Relaxed structures: Os(0001) on ZnWO4(010) (wolframite structure)

The metal film is strained to fit the substrate, and the learned potential PET-MAD placed it. DFT then relaxed the substrate's upper half and the film's two nearest planes, with the rest of the film rigid.

The substrate's slab alone (48 O, 12 W and 12 Zn atoms), relaxed in r2SCAN+rVV10:
72
Lattice="-4.9013 0 0 0.1142 -13.9706 0 0 0 29.605" pbc="T T F"
O -2.002 -12.769 5.503
O -0.241 -10.504 5.5
O -2.04 -8.113 5.503
O -0.279 -5.847 5.5
O -2.078 -3.456 5.503
O -0.317 -1.19 5.5
Zn -3.553 -13.964 6.032
Zn -3.591 -9.308 6.032
Zn -3.629 -4.651 6.032
W -1.123 -11.633 6.558
W -1.161 -6.977 6.558
W -1.199 -2.32 6.558
O -4.516 -12.67 7.081
O -2.633 -10.606 7.081
O -4.554 -8.013 7.081
O -2.671 -5.949 7.081
O -4.592 -3.357 7.081
O -2.709 -1.292 7.081
O -2.045 -12.655 8.256
O -0.21 -10.627 8.253
O -2.083 -7.998 8.256
O -0.248 -5.97 8.253
O -2.121 -3.341 8.256
O -0.286 -1.313 8.253
W -3.578 -11.645 8.725
W -3.616 -6.988 8.725
W -3.654 -2.331 8.725
Zn -1.148 -9.316 9.477
Zn -1.187 -4.659 9.477
Zn -1.225 -0.002 9.477
O -4.322 -12.837 9.826
O -2.84 -10.447 9.826
O -4.36 -8.18 9.826
O -2.878 -5.79 9.826
O -4.398 -3.523 9.826
O -2.916 -1.134 9.826
O -1.871 -12.837 11.219
O -0.389 -10.447 11.219
O -1.909 -8.18 11.219
O -0.427 -5.79 11.219
O -1.947 -3.523 11.219
O -0.465 -1.134 11.219
Zn -3.599 -9.314 11.568
Zn -3.637 -4.657 11.568
Zn -3.675 -0.001 11.568
W -1.13 -11.642 12.32
W -1.168 -6.985 12.32
W -1.206 -2.328 12.32
O -4.498 -12.658 12.79
O -2.663 -10.629 12.789
O -4.536 -8.001 12.79
O -2.701 -5.973 12.789
O -4.574 -3.344 12.79
O -2.739 -1.316 12.789
O -2.073 -12.677 13.963
O -0.19 -10.613 13.963
O -2.111 -8.02 13.963
O -0.228 -5.957 13.963
O -2.149 -3.364 13.963
O -0.266 -1.3 13.963
W -3.583 -11.647 14.486
W -3.621 -6.99 14.486
W -3.659 -2.333 14.486
Zn -1.151 -9.318 15.011
Zn -1.19 -4.661 15.011
Zn -1.228 -0.004 15.011
O -4.463 -12.779 15.541
O -2.702 -10.513 15.54
O -4.501 -8.122 15.541
O -2.74 -5.856 15.54
O -4.539 -3.465 15.541
O -2.778 -1.2 15.54

The strained film alone (40 Os atoms), relaxed in r2SCAN+rVV10:
40
Lattice="-4.9013 0 0 0.1142 -13.9706 0 0 0 29.605" pbc="T T F"
Os -1.272 -13.742 17.839
Os -3.734 -12.345 17.839
Os -1.294 -10.947 17.839
Os -3.756 -9.55 17.839
Os -1.317 -8.153 17.839
Os -3.779 -6.756 17.839
Os -1.34 -5.359 17.839
Os -3.802 -3.962 17.839
Os -1.363 -2.565 17.839
Os -3.825 -1.168 17.839
Os -4.546 -13.744 19.883
Os -2.106 -12.347 19.883
Os -4.568 -10.95 19.883
Os -2.129 -9.553 19.883
Os -4.591 -8.156 19.883
Os -2.152 -6.759 19.883
Os -4.614 -5.362 19.883
Os -2.175 -3.965 19.883
Os -4.637 -2.568 19.883
Os -2.198 -1.171 19.883
Os -1.27 -13.743 21.99
Os -3.732 -12.345 21.99
Os -1.293 -10.948 21.99
Os -3.755 -9.551 21.99
Os -1.316 -8.154 21.99
Os -3.778 -6.757 21.99
Os -1.339 -5.36 21.99
Os -3.801 -3.963 21.99
Os -1.361 -2.566 21.99
Os -3.823 -1.169 21.99
Os -4.538 -13.743 24.145
Os -2.098 -12.346 24.145
Os -4.56 -10.948 24.145
Os -2.121 -9.552 24.145
Os -4.583 -8.154 24.145
Os -2.144 -6.757 24.145
Os -4.606 -5.36 24.145
Os -2.167 -3.963 24.145
Os -4.629 -2.566 24.145
Os -2.19 -1.169 24.145
